Relaxed structures from a DFT study of AlMe2(OiPr) adsorbed on hydroxylated α-Al2O3(0001), with 15.3 bridging OH per nm²

They can include metastable forms and reference structures, such as a clean host or a free molecule. Learned potentials proposed many of the starting structures, and made any amorphous part.

A slab (Al50C5H34O85), relaxed in r2SCAN+rVV10 with the first 35 atoms held:
174
Lattice="12.5758 0 0 -6.2879 10.891 0 0 0 31" pbc="T T F"
Al 0.001 0 5
Al 8.085 1.556 5
Al 3.594 3.112 5
Al -0.897 4.668 5
Al 7.187 6.224 5
Al 2.696 7.78 5
Al -1.796 9.335 5
O 11.002 0.59 5.137
O 1.299 1.069 5.137
O 3.871 1.453 5.137
O 6.511 2.146 5.137
O 9.383 2.625 5.137
O -0.621 3.009 5.137
O 2.019 3.702 5.137
O 4.892 4.181 5.137
O 7.464 4.565 5.137
O -2.472 5.258 5.137
O 0.401 5.737 5.137
O 2.972 6.121 5.137
O 5.612 6.814 5.137
O -4.091 7.293 5.137
O -1.519 7.677 5.137
O 1.121 8.369 5.137
O 3.994 8.848 5.137
O 6.565 9.233 5.137
O -3.37 9.925 5.137
O -0.498 10.404 5.137
O 2.074 10.789 5.137
Al 5.391 1.038 6.002
Al 0.899 2.594 6.002
Al 8.984 4.149 6.002
Al 4.492 5.705 6.002
Al 0.001 7.261 6.002
Al -4.49 8.817 6.002
Al 3.594 10.373 6.002
Al 2.695 0.519 6.28
Al 10.779 2.075 6.279
Al 6.289 3.631 6.283
Al 1.797 5.188 6.28
Al -2.694 6.741 6.282
Al 5.392 8.297 6.282
Al 0.9 9.855 6.28
O 4.274 0.068 7.284
O 6.785 0.558 7.28
O 9.598 0.931 7.276
O -0.217 1.619 7.274
O 2.299 2.115 7.28
O 5.1 2.487 7.284
O 7.87 3.175 7.279
O 10.384 3.668 7.276
O 0.612 4.045 7.278
O 3.375 4.736 7.28
O 5.891 5.225 7.278
O 8.702 5.599 7.277
O -1.114 6.29 7.277
O 1.399 6.785 7.28
O 4.209 7.155 7.28
O 6.974 7.842 7.281
O -3.089 8.343 7.285
O -0.282 8.716 7.28
O 2.48 9.4 7.28
O 4.994 9.891 7.274
O -4.77 10.266 7.283
Al -1.79 9.34 8.147
Al 6.287 10.887 8.143
Al 8.086 1.552 8.153
Al 3.59 3.118 8.154
Al -0.902 4.67 8.152
Al 7.191 6.218 8.154
Al 2.698 7.78 8.153
Al 5.387 1.045 8.614
Al 0.893 2.598 8.601
Al 8.982 4.142 8.613
Al 4.49 5.706 8.613
Al 0.005 7.263 8.608
Al -4.482 8.811 8.619
Al 3.589 10.369 8.61
O 1.095 0.959 9.444
O 8.361 0.127 9.455
O 11.186 0.459 9.465
O 3.863 1.66 9.49
O 6.696 2.042 9.46
O 9.204 2.514 9.467
O -0.62 3.21 9.465
O 2.2 3.599 9.458
O 4.703 4.07 9.461
O 7.465 4.784 9.463
O -2.282 5.126 9.464
O 0.207 5.632 9.461
O 2.966 6.356 9.466
O 5.801 6.694 9.469
O 8.309 7.178 9.464
O -1.516 7.888 9.455
O 1.303 8.269 9.473
O 3.818 8.739 9.461
O 6.571 9.441 9.464
O -3.171 9.828 9.494
O -0.698 10.307 9.484
Al 2.648 0.536 10.359
Al 10.785 2.045 10.392
Al 6.289 3.628 10.396
Al 1.79 5.215 10.379
Al -2.679 6.715 10.391
Al 5.398 8.275 10.395
Al 0.912 9.883 10.405
Al 8.073 1.588 10.727
Al 3.57 3.149 10.729
Al -0.905 4.63 10.726
Al 7.179 6.233 10.728
Al 2.691 7.824 10.723
Al -1.777 9.302 10.707
Al 6.265 10.858 10.714
O 6.912 0.482 11.559
H 4.94 0.577 11.608
O 9.608 1.081 11.565
O -0.422 1.482 11.632
H 0.414 1.966 11.619
O 2.38 2.048 11.564
O 5.099 2.659 11.564
O 7.663 3.102 11.627
O -2.025 3.51 11.611
O 0.647 4.341 11.62
O 3.165 4.689 11.599
O 6.037 5.111 11.601
H 3.92 5.299 11.639
O 8.718 5.754 11.57
O -1.336 6.145 11.626
O 1.484 6.75 11.601
O 4.211 7.309 11.569
O 6.777 7.754 11.628
O -2.924 8.211 11.571
O -0.252 9.003 11.634
O 2.292 9.344 11.607
O 5.15 9.746 11.615
O -4.744 10.468 11.568
H 8.403 3.731 11.658
H -0.498 6.616 11.696
H 7.527 8.371 11.657
H 3.029 9.975 11.654
O -2.12 10.867 11.755
H 1.084 3.523 11.874
H 0.177 8.182 11.896
H 1.757 6.362 12.438
H 7.098 0.185 12.453
H 9.755 1.32 12.48
H 2.516 1.752 12.497
H 5.253 2.842 12.491
H -1.656 3.273 12.465
H 6.383 4.835 12.452
H 8.904 5.987 12.48
H 4.369 7.557 12.48
H -2.641 8.002 12.466
H 5.536 9.481 12.454
H -4.614 10.805 12.474
Al -2.199 10.708 13.653
O 2.581 0.758 13.812
H 6.047 1.609 13.964
H -0.051 0.447 14.132
H -1.708 8.18 14.211
H -3.464 8.465 14.225
H 0.9 2.783 14.273
C 5.659 0.709 14.448
C -2.488 8.917 14.439
H 6.5 0.008 14.529
H -5.465 9.976 14.873
C 0.573 0.143 14.978
C 1.839 0.987 15.004
C 1.525 2.469 15.114
H 2.444 3.059 15.094
H 5.42 0.99 15.481
H -2.452 9.038 15.529
H -0.005 0.269 15.896
H 2.448 0.688 15.87
H 0.989 2.691 16.038

A slab (Al50C5H34O85), relaxed in r2SCAN+rVV10 with the first 35 atoms held:
174
Lattice="12.5758 0 0 -6.2879 10.891 0 0 0 31" pbc="T T F"
Al 0.001 0 5
Al 8.085 1.556 5
Al 3.594 3.112 5
Al -0.897 4.668 5
Al 7.187 6.224 5
Al 2.696 7.78 5
Al -1.796 9.335 5
O 11.002 0.59 5.137
O 1.299 1.069 5.137
O 3.871 1.453 5.137
O 6.511 2.146 5.137
O 9.383 2.625 5.137
O -0.621 3.009 5.137
O 2.019 3.702 5.137
O 4.892 4.181 5.137
O 7.464 4.565 5.137
O -2.472 5.258 5.137
O 0.401 5.737 5.137
O 2.972 6.121 5.137
O 5.612 6.814 5.137
O -4.091 7.293 5.137
O -1.519 7.677 5.137
O 1.121 8.369 5.137
O 3.994 8.848 5.137
O 6.565 9.233 5.137
O -3.37 9.925 5.137
O -0.498 10.404 5.137
O 2.074 10.789 5.137
Al 5.391 1.038 6.002
Al 0.899 2.594 6.002
Al 8.984 4.149 6.002
Al 4.492 5.705 6.002
Al 0.001 7.261 6.002
Al -4.49 8.817 6.002
Al 3.594 10.373 6.002
Al 2.696 0.52 6.28
Al 10.779 2.074 6.279
Al 6.289 3.631 6.283
Al 1.798 5.186 6.28
Al -2.695 6.741 6.282
Al 5.392 8.298 6.282
Al 0.9 9.855 6.28
O 4.277 0.065 7.281
O 6.786 0.557 7.28
O 9.598 0.932 7.276
O -0.218 1.621 7.274
O 2.299 2.115 7.276
O 5.103 2.488 7.281
O 7.869 3.176 7.279
O 10.381 3.67 7.275
O 0.612 4.046 7.277
O 3.377 4.735 7.281
O 5.89 5.226 7.28
O 8.699 5.6 7.278
O -1.113 6.289 7.278
O 1.399 6.783 7.281
O 4.207 7.155 7.28
O 6.973 7.844 7.28
O -3.089 8.342 7.286
O -0.281 8.714 7.282
O 2.479 9.4 7.279
O 4.993 9.892 7.275
O -4.769 10.265 7.282
Al -0.903 4.666 8.146
Al 2.698 7.78 8.149
Al -1.79 9.339 8.148
Al 6.288 10.888 8.147
Al 8.086 1.554 8.154
Al 3.593 3.113 8.157
Al 7.188 6.222 8.154
Al 5.391 1.043 8.614
Al 0.893 2.596 8.603
Al 8.975 4.145 8.612
Al 4.489 5.703 8.615
Al 0.005 7.26 8.607
Al -4.484 8.817 8.619
Al 3.591 10.373 8.61
O 1.098 0.958 9.437
O 8.362 0.126 9.456
O 11.187 0.466 9.466
O 3.871 1.656 9.475
O 6.698 2.042 9.46
O 9.201 2.517 9.465
O -0.626 3.224 9.459
O 2.204 3.594 9.451
O 4.698 4.072 9.47
O 7.46 4.788 9.465
O -2.291 5.136 9.463
O 0.208 5.63 9.469
O 2.964 6.348 9.472
O 5.796 6.7 9.47
O 8.302 7.184 9.465
O -1.515 7.883 9.459
O 1.304 8.262 9.474
O 3.817 8.74 9.459
O 6.571 9.45 9.464
O -3.165 9.825 9.495
O -0.693 10.303 9.486
Al 2.654 0.532 10.359
Al 10.781 2.051 10.389
Al 6.286 3.63 10.397
Al 1.791 5.182 10.374
Al -2.694 6.724 10.391
Al 5.399 8.292 10.392
Al 0.917 9.88 10.404
Al 12.566 0.003 10.723
Al 8.071 1.589 10.728
Al 3.563 3.131 10.739
Al -0.934 4.646 10.714
Al 7.167 6.24 10.729
Al 2.69 7.815 10.711
Al -1.769 9.298 10.71
O 2.439 1.986 11.539
O 6.917 0.477 11.563
H 4.954 0.557 11.627
O 9.606 1.084 11.563
O -0.411 1.533 11.615
H 0.349 2.141 11.609
O 5.109 2.661 11.56
O 7.662 3.105 11.627
O 10.523 3.526 11.604
O 0.623 4.221 11.555
O 3.144 4.671 11.623
O 6.03 5.116 11.604
O 8.708 5.764 11.572
O -1.341 6.151 11.64
O 1.497 6.724 11.62
O 4.209 7.319 11.573
O 6.77 7.764 11.627
O -2.923 8.213 11.573
O -0.241 8.989 11.632
O 2.294 9.333 11.607
O 5.156 9.77 11.617
O -4.744 10.455 11.569
H 8.407 3.728 11.658
H 3.904 5.277 11.656
H -0.514 6.643 11.671
H 7.516 8.387 11.656
H 3.036 9.958 11.655
O -2.1 10.84 11.773
H 0.197 8.181 11.912
H -1.687 3.259 12.45
H 5.555 9.492 12.445
H 7.109 0.181 12.456
H 9.759 1.31 12.48
H 2.513 1.733 12.483
H 5.269 2.82 12.49
H 0.818 4.386 12.476
H 6.382 4.834 12.452
H 8.885 6.006 12.481
H 1.876 6.43 12.454
H 4.369 7.592 12.477
H -2.642 8.001 12.467
H -4.61 10.806 12.469
Al -2.202 10.694 13.663
O 2.57 0.727 13.828
H 6.031 1.611 13.979
H 0.699 2.584 14.119
H -0.03 0.213 14.198
H -1.665 8.172 14.207
H -3.425 8.424 14.235
C -2.457 8.893 14.445
H 6.496 0.013 14.541
C 5.649 0.708 14.463
H 2.208 3.1 14.901
C 1.811 0.978 14.999
C 1.352 2.428 14.983
H -5.321 9.878 15.017
C 0.626 0.023 15.054
H 5.41 0.987 15.497
H -2.416 9.009 15.536
H 2.444 0.814 15.885
H 0.794 2.677 15.888
H 0.046 0.164 15.969

A slab (Al50C5H34O85), relaxed in r2SCAN+rVV10 with the first 35 atoms held:
174
Lattice="12.5758 0 0 -6.2879 10.891 0 0 0 31" pbc="T T F"
Al 0.001 0 5
Al 8.085 1.556 5
Al 3.594 3.112 5
Al -0.897 4.668 5
Al 7.187 6.224 5
Al 2.696 7.78 5
Al -1.796 9.335 5
O 11.002 0.59 5.137
O 1.299 1.069 5.137
O 3.871 1.453 5.137
O 6.511 2.146 5.137
O 9.383 2.625 5.137
O -0.621 3.009 5.137
O 2.019 3.702 5.137
O 4.892 4.181 5.137
O 7.464 4.565 5.137
O -2.472 5.258 5.137
O 0.401 5.737 5.137
O 2.972 6.121 5.137
O 5.612 6.814 5.137
O -4.091 7.293 5.137
O -1.519 7.677 5.137
O 1.121 8.369 5.137
O 3.994 8.848 5.137
O 6.565 9.233 5.137
O -3.37 9.925 5.137
O -0.498 10.404 5.137
O 2.074 10.789 5.137
Al 5.391 1.038 6.002
Al 0.899 2.594 6.002
Al 8.984 4.149 6.002
Al 4.492 5.705 6.002
Al 0.001 7.261 6.002
Al -4.49 8.817 6.002
Al 3.594 10.373 6.002
Al 2.695 0.52 6.281
Al 10.779 2.075 6.28
Al 6.289 3.632 6.283
Al 1.798 5.187 6.281
Al -2.695 6.741 6.282
Al 5.391 8.297 6.283
Al 0.901 9.854 6.28
O 4.277 0.063 7.283
O 6.786 0.555 7.282
O 9.596 0.932 7.278
O -0.22 1.623 7.274
O 2.299 2.114 7.277
O 5.104 2.486 7.281
O 7.868 3.176 7.279
O 10.381 3.671 7.277
O 0.612 4.046 7.277
O 3.379 4.733 7.278
O 5.892 5.226 7.28
O 8.699 5.601 7.278
O -1.114 6.291 7.28
O 1.4 6.782 7.278
O 4.21 7.155 7.279
O 6.971 7.845 7.281
O -3.092 8.344 7.285
O -0.28 8.715 7.281
O 2.48 9.399 7.28
O 4.992 9.893 7.277
O -4.771 10.267 7.284
Al 12.571 0.001 8.147
Al -1.79 9.335 8.145
Al 8.087 1.554 8.151
Al 3.593 3.113 8.154
Al -0.901 4.668 8.151
Al 7.189 6.223 8.155
Al 2.7 7.776 8.153
Al 5.391 1.038 8.612
Al 0.89 2.604 8.603
Al 8.979 4.148 8.613
Al 4.493 5.701 8.615
Al 0.005 7.258 8.611
Al -4.492 8.82 8.618
Al 3.59 10.37 8.613
O 1.088 0.965 9.435
O 8.359 0.118 9.462
O 11.181 0.472 9.469
O 3.872 1.651 9.476
O 6.697 2.035 9.462
O 9.198 2.517 9.464
O -0.624 3.233 9.462
O 2.208 3.591 9.452
O 4.706 4.066 9.466
O 7.463 4.788 9.466
O -2.288 5.144 9.464
O 0.216 5.63 9.465
O 2.974 6.341 9.464
O 5.798 6.699 9.471
O 8.3 7.187 9.463
O -1.523 7.899 9.452
O 1.311 8.255 9.464
O 3.812 8.741 9.468
O 6.566 9.455 9.467
O -3.175 9.837 9.498
O -0.693 10.301 9.493
Al 2.634 0.542 10.349
Al 10.78 2.07 10.389
Al 6.292 3.626 10.394
Al 1.803 5.179 10.386
Al -2.696 6.732 10.389
Al 5.394 8.294 10.394
Al 0.917 9.847 10.396
Al 12.551 0.011 10.725
Al 8.066 1.575 10.721
Al 3.575 3.121 10.733
Al -0.918 4.684 10.723
Al 7.166 6.241 10.73
Al 2.68 7.793 10.725
Al -1.797 9.32 10.708
O 2.444 1.983 11.533
O -0.256 8.854 11.55
O 6.921 0.445 11.577
O 9.603 1.094 11.568
O -0.419 1.543 11.617
H 0.331 2.163 11.616
O 5.119 2.644 11.561
O 7.663 3.091 11.628
O -2.047 3.553 11.605
O 0.624 4.207 11.567
O 3.17 4.644 11.628
O 6.037 5.107 11.608
O 8.708 5.768 11.571
O -1.324 6.205 11.621
O 1.554 6.661 11.611
H -0.573 6.82 11.647
O 4.219 7.32 11.572
O 6.769 7.766 11.629
O -2.949 8.229 11.57
O 2.274 9.313 11.63
O 5.15 9.774 11.622
O -4.755 10.466 11.57
H 4.942 0.571 11.652
H 8.416 3.705 11.656
H 3.926 5.255 11.657
H 7.521 8.382 11.654
H 3.02 9.935 11.671
O -2.097 10.838 11.806
H -1.672 3.279 12.445
H 6.407 4.826 12.449
H 1.948 6.374 12.438
H 5.557 9.492 12.446
H 7.183 0.231 12.475
H 9.758 1.339 12.48
H 2.496 1.75 12.48
H 5.262 2.862 12.482
H 0.791 4.466 12.473
H 8.891 6.002 12.481
H 4.384 7.579 12.478
H -2.66 7.996 12.456
H -0.029 8.965 12.472
H -4.631 10.825 12.467
Al -2.239 10.721 13.684
O 2.542 0.75 13.853
H 6.03 1.594 13.977
H 0.712 2.645 14.125
H -0.074 0.287 14.153
H -1.694 8.169 14.211
H -3.444 8.447 14.228
C -2.473 8.906 14.446
C 5.645 0.696 14.469
H 0.199 10.884 14.539
C 0.555 0.073 15.022
C 1.761 1.002 15.01
C 1.336 2.461 15.004
H 2.209 3.115 14.954
H -5.412 9.921 14.981
H 5.429 0.977 15.507
H -2.434 9.014 15.537
H -0.044 0.215 15.924
H 2.369 0.81 15.909
H 0.761 2.71 15.898

A slab (Al50C5H34O85), relaxed in r2SCAN+rVV10 with the first 35 atoms held:
174
Lattice="12.5758 0 0 -6.2879 10.891 0 0 0 31" pbc="T T F"
Al 0.001 0 5
Al 8.085 1.556 5
Al 3.594 3.112 5
Al -0.897 4.668 5
Al 7.187 6.224 5
Al 2.696 7.78 5
Al -1.796 9.335 5
O 11.002 0.59 5.137
O 1.299 1.069 5.137
O 3.871 1.453 5.137
O 6.511 2.146 5.137
O 9.383 2.625 5.137
O -0.621 3.009 5.137
O 2.019 3.702 5.137
O 4.892 4.181 5.137
O 7.464 4.565 5.137
O -2.472 5.258 5.137
O 0.401 5.737 5.137
O 2.972 6.121 5.137
O 5.612 6.814 5.137
O -4.091 7.293 5.137
O -1.519 7.677 5.137
O 1.121 8.369 5.137
O 3.994 8.848 5.137
O 6.565 9.233 5.137
O -3.37 9.925 5.137
O -0.498 10.404 5.137
O 2.074 10.789 5.137
Al 5.391 1.038 6.002
Al 0.899 2.594 6.002
Al 8.984 4.149 6.002
Al 4.492 5.705 6.002
Al 0.001 7.261 6.002
Al -4.49 8.817 6.002
Al 3.594 10.373 6.002
Al 2.696 0.52 6.28
Al 10.779 2.075 6.278
Al 6.289 3.632 6.283
Al 1.798 5.186 6.28
Al -2.695 6.742 6.282
Al 5.392 8.297 6.282
Al 0.899 9.855 6.28
O 4.276 0.065 7.282
O 6.786 0.557 7.28
O 9.598 0.932 7.275
O -0.219 1.621 7.272
O 2.299 2.116 7.276
O 5.103 2.488 7.282
O 7.869 3.177 7.279
O 10.381 3.671 7.275
O 0.612 4.046 7.277
O 3.377 4.735 7.281
O 5.89 5.226 7.28
O 8.7 5.601 7.279
O -1.114 6.29 7.28
O 1.399 6.782 7.28
O 4.208 7.154 7.28
O 6.973 7.843 7.28
O -3.089 8.342 7.287
O -0.282 8.715 7.284
O 2.479 9.399 7.278
O 4.993 9.892 7.273
O -4.768 10.265 7.282
Al -0.902 4.667 8.147
Al 2.698 7.779 8.147
Al 6.288 10.888 8.144
Al 8.087 1.554 8.152
Al 3.592 3.113 8.159
Al 7.188 6.222 8.156
Al -1.791 9.34 8.153
Al 5.389 1.045 8.614
Al 0.893 2.597 8.602
Al 8.976 4.147 8.612
Al 4.49 5.702 8.616
Al 0.003 7.26 8.608
Al -4.484 8.817 8.62
Al 3.592 10.372 8.607
O 1.096 0.959 9.431
O 8.365 0.126 9.452
O 11.186 0.466 9.463
O 3.867 1.656 9.475
O 6.7 2.04 9.46
O 9.203 2.518 9.463
O -0.626 3.225 9.457
O 2.204 3.593 9.452
O 4.699 4.07 9.471
O 7.462 4.79 9.466
O -2.29 5.139 9.466
O 0.209 5.63 9.47
O 2.965 6.347 9.473
O 5.797 6.699 9.469
O 8.305 7.187 9.47
O -1.514 7.887 9.465
O 1.305 8.262 9.47
O 3.816 8.739 9.456
O 6.567 9.448 9.456
O -3.163 9.824 9.499
O -0.693 10.308 9.489
Al 2.647 0.531 10.356
Al 10.783 2.052 10.386
Al 6.288 3.631 10.399
Al 1.792 5.18 10.374
Al -2.692 6.73 10.398
Al 5.399 8.291 10.389
Al 0.919 9.88 10.393
Al 12.563 0.001 10.717
Al 8.074 1.59 10.726
Al 3.567 3.129 10.745
Al -0.934 4.647 10.714
Al 7.168 6.241 10.732
Al 2.691 7.813 10.71
Al -1.768 9.307 10.722
O 2.435 1.986 11.537
O -4.749 10.447 11.55
O 6.928 0.472 11.57
H 4.947 0.583 11.61
O 9.61 1.084 11.561
O -0.411 1.532 11.611
H 0.347 2.141 11.604
O 5.117 2.659 11.551
O 7.666 3.105 11.626
O 10.523 3.526 11.603
O 0.623 4.22 11.555
O 3.144 4.67 11.625
O 6.031 5.117 11.603
O 8.71 5.769 11.575
O -1.338 6.152 11.643
O 1.497 6.724 11.62
O 4.209 7.319 11.572
O 6.769 7.766 11.627
O -2.911 8.219 11.6
O -0.231 8.993 11.624
O 2.298 9.335 11.603
O 5.153 9.77 11.612
H 3.047 9.953 11.645
H 8.411 3.728 11.659
H 3.906 5.274 11.659
H -0.507 6.639 11.673
H 7.511 8.395 11.657
O -2.099 10.861 11.777
H 0.202 8.18 11.901
H 7.174 0.125 12.431
H -1.685 3.259 12.449
H 5.552 9.493 12.442
H 9.768 1.315 12.476
H 2.456 1.729 12.479
H 5.309 2.735 12.486
H 0.815 4.388 12.477
H 6.362 4.829 12.456
H 8.881 6.012 12.485
H 1.877 6.431 12.454
H 4.372 7.591 12.475
H -2.596 7.995 12.48
H -4.625 10.774 12.466
Al -2.226 10.831 13.672
O 2.42 0.63 13.8
H 6.301 1.378 13.947
H 0.592 2.532 14.078
H -1.357 8.399 14.152
H 12.41 0.17 14.255
H -3.121 8.472 14.349
C 5.329 1.26 14.435
H 4.869 2.257 14.467
C -2.187 9.031 14.484
H 2.128 3.05 14.806
C 1.263 2.394 14.931
C 1.701 0.938 14.983
C 0.508 0.002 15.102
H -5.451 9.852 15.091
H 5.543 1.008 15.48
H -2.063 9.137 15.568
H 0.734 2.683 15.841
H 2.357 0.795 15.856
H -0.048 0.181 16.024

A slab (Al49H21O84), relaxed in r2SCAN+rVV10 with the first 35 atoms held:
154
Lattice="12.5758 0 0 -6.2879 10.891 0 0 0 24" pbc="T T F"
Al 0.001 0 5
Al 8.085 1.556 5
Al 3.594 3.112 5
Al -0.897 4.668 5
Al 7.187 6.224 5
Al 2.696 7.78 5
Al -1.796 9.335 5
O 11.002 0.59 5.137
O 1.299 1.069 5.137
O 3.871 1.453 5.137
O 6.511 2.146 5.137
O 9.383 2.625 5.137
O -0.621 3.009 5.137
O 2.019 3.702 5.137
O 4.892 4.181 5.137
O 7.464 4.565 5.137
O -2.472 5.258 5.137
O 0.401 5.737 5.137
O 2.972 6.121 5.137
O 5.612 6.814 5.137
O -4.091 7.293 5.137
O -1.519 7.677 5.137
O 1.121 8.369 5.137
O 3.994 8.848 5.137
O 6.565 9.233 5.137
O -3.37 9.925 5.137
O -0.498 10.404 5.137
O 2.074 10.789 5.137
Al 5.391 1.038 6.002
Al 0.899 2.594 6.002
Al 8.984 4.149 6.002
Al 4.492 5.705 6.002
Al 0.001 7.261 6.002
Al -4.49 8.817 6.002
Al 3.594 10.373 6.002
Al 2.697 0.518 6.281
Al 10.78 2.075 6.281
Al 6.29 3.631 6.281
Al 1.796 5.188 6.281
Al -2.693 6.743 6.281
Al 5.391 8.298 6.28
Al 0.897 9.855 6.282
O 4.273 0.07 7.283
O 6.787 0.561 7.277
O 9.6 0.933 7.278
O -0.214 1.619 7.28
O 2.296 2.116 7.281
O 5.104 2.491 7.279
O 7.871 3.176 7.281
O 10.385 3.668 7.278
O 0.613 4.044 7.281
O 3.374 4.736 7.282
O 5.89 5.227 7.277
O 8.702 5.599 7.279
O -1.114 6.289 7.279
O 1.398 6.784 7.28
O 4.207 7.156 7.28
O 6.973 7.842 7.281
O -3.09 8.338 7.279
O -0.285 8.714 7.28
O 2.479 9.402 7.279
O 4.994 9.892 7.275
O -4.773 10.267 7.279
Al 3.593 3.114 8.148
Al -6.286 10.885 8.145
Al 8.086 1.554 8.155
Al -0.899 4.67 8.153
Al 7.191 6.217 8.15
Al 2.693 7.782 8.151
Al -1.794 9.338 8.16
Al 5.386 1.044 8.615
Al 0.898 2.591 8.608
Al 8.985 4.144 8.613
Al 4.487 5.711 8.61
Al -0.002 7.268 8.612
Al -4.484 8.809 8.612
Al 3.588 10.373 8.608
O 8.361 0.13 9.456
O 11.19 0.464 9.465
O 1.112 0.96 9.47
O 3.86 1.69 9.47
O 6.695 2.043 9.465
O 9.203 2.517 9.471
O -0.618 3.21 9.47
O 2.194 3.599 9.473
O 4.706 4.081 9.46
O 7.465 4.786 9.461
O -2.281 5.128 9.468
O 0.206 5.633 9.466
O 2.965 6.358 9.466
O 5.8 6.696 9.466
O 8.309 7.181 9.469
O -1.515 7.892 9.469
O 1.302 8.271 9.471
O 3.816 8.742 9.458
O 6.567 9.443 9.459
O -3.182 9.805 9.468
O -0.692 10.306 9.464
Al 2.701 0.513 10.371
Al 10.784 2.049 10.391
Al 6.291 3.631 10.387
Al 1.787 5.219 10.381
Al -2.674 6.729 10.39
Al 5.395 8.278 10.385
Al 0.897 9.889 10.398
Al 8.07 1.586 10.733
Al 3.575 3.163 10.713
Al -0.908 4.632 10.727
Al 7.179 6.237 10.721
Al 2.686 7.83 10.718
Al -1.796 9.35 10.744
Al 6.263 10.867 10.712
O 4.051 0.01 11.608
O 6.918 0.484 11.578
H 4.819 0.607 11.646
O 9.611 1.084 11.564
O -0.426 1.48 11.647
O 2.395 2.062 11.624
O 5.096 2.673 11.572
O 7.664 3.107 11.629
O -2.023 3.512 11.617
O 0.645 4.348 11.627
O 3.166 4.696 11.601
O 6.043 5.115 11.603
H 3.917 5.312 11.636
O 8.719 5.756 11.567
O -1.331 6.15 11.635
O 1.482 6.755 11.599
O 4.208 7.311 11.565
O 6.773 7.754 11.627
O -2.913 8.209 11.622
H 7.527 8.368 11.644
O -0.256 9.018 11.635
O 2.29 9.349 11.606
O 5.144 9.748 11.606
H 3.028 9.979 11.64
O -4.757 10.437 11.554
H 0.408 1.964 11.657
H 8.406 3.735 11.651
H -0.486 6.612 11.682
H 1.079 3.541 11.914
H 0.161 8.186 11.877
H 7.14 0.119 12.437
H 2.788 1.763 12.449
H 6.418 4.835 12.441
H 1.757 6.37 12.436
H 5.528 9.47 12.44
H 9.771 1.32 12.476
H 5.276 2.913 12.479
H -1.641 3.264 12.462
H 8.892 6.006 12.473
H 4.364 7.568 12.473
H -2.516 7.948 12.457
H -4.566 10.618 12.473

The free adsorbate (AlC5H13O), relaxed in r2SCAN+rVV10:
20
AlC5H13O
Al 1.359 -0.48 -0.225
C 2.948 0.105 -1.173
H 3.283 -0.638 -1.902
H 3.787 0.255 -0.486
H 2.787 1.045 -1.702
C 1.162 -2.205 0.659
H 0.569 -2.89 0.044
H 0.641 -2.128 1.617
H 2.121 -2.696 0.841
C -2.239 0.138 -0.687
C -1.233 0.528 0.383
C -1.573 1.865 1.018
O 0.059 0.612 -0.192
H -3.248 0.075 -0.273
H -1.985 -0.832 -1.12
H -2.235 0.882 -1.486
H -1.241 -0.246 1.167
H -0.834 2.128 1.776
H -1.572 2.646 0.255
H -2.558 1.836 1.488
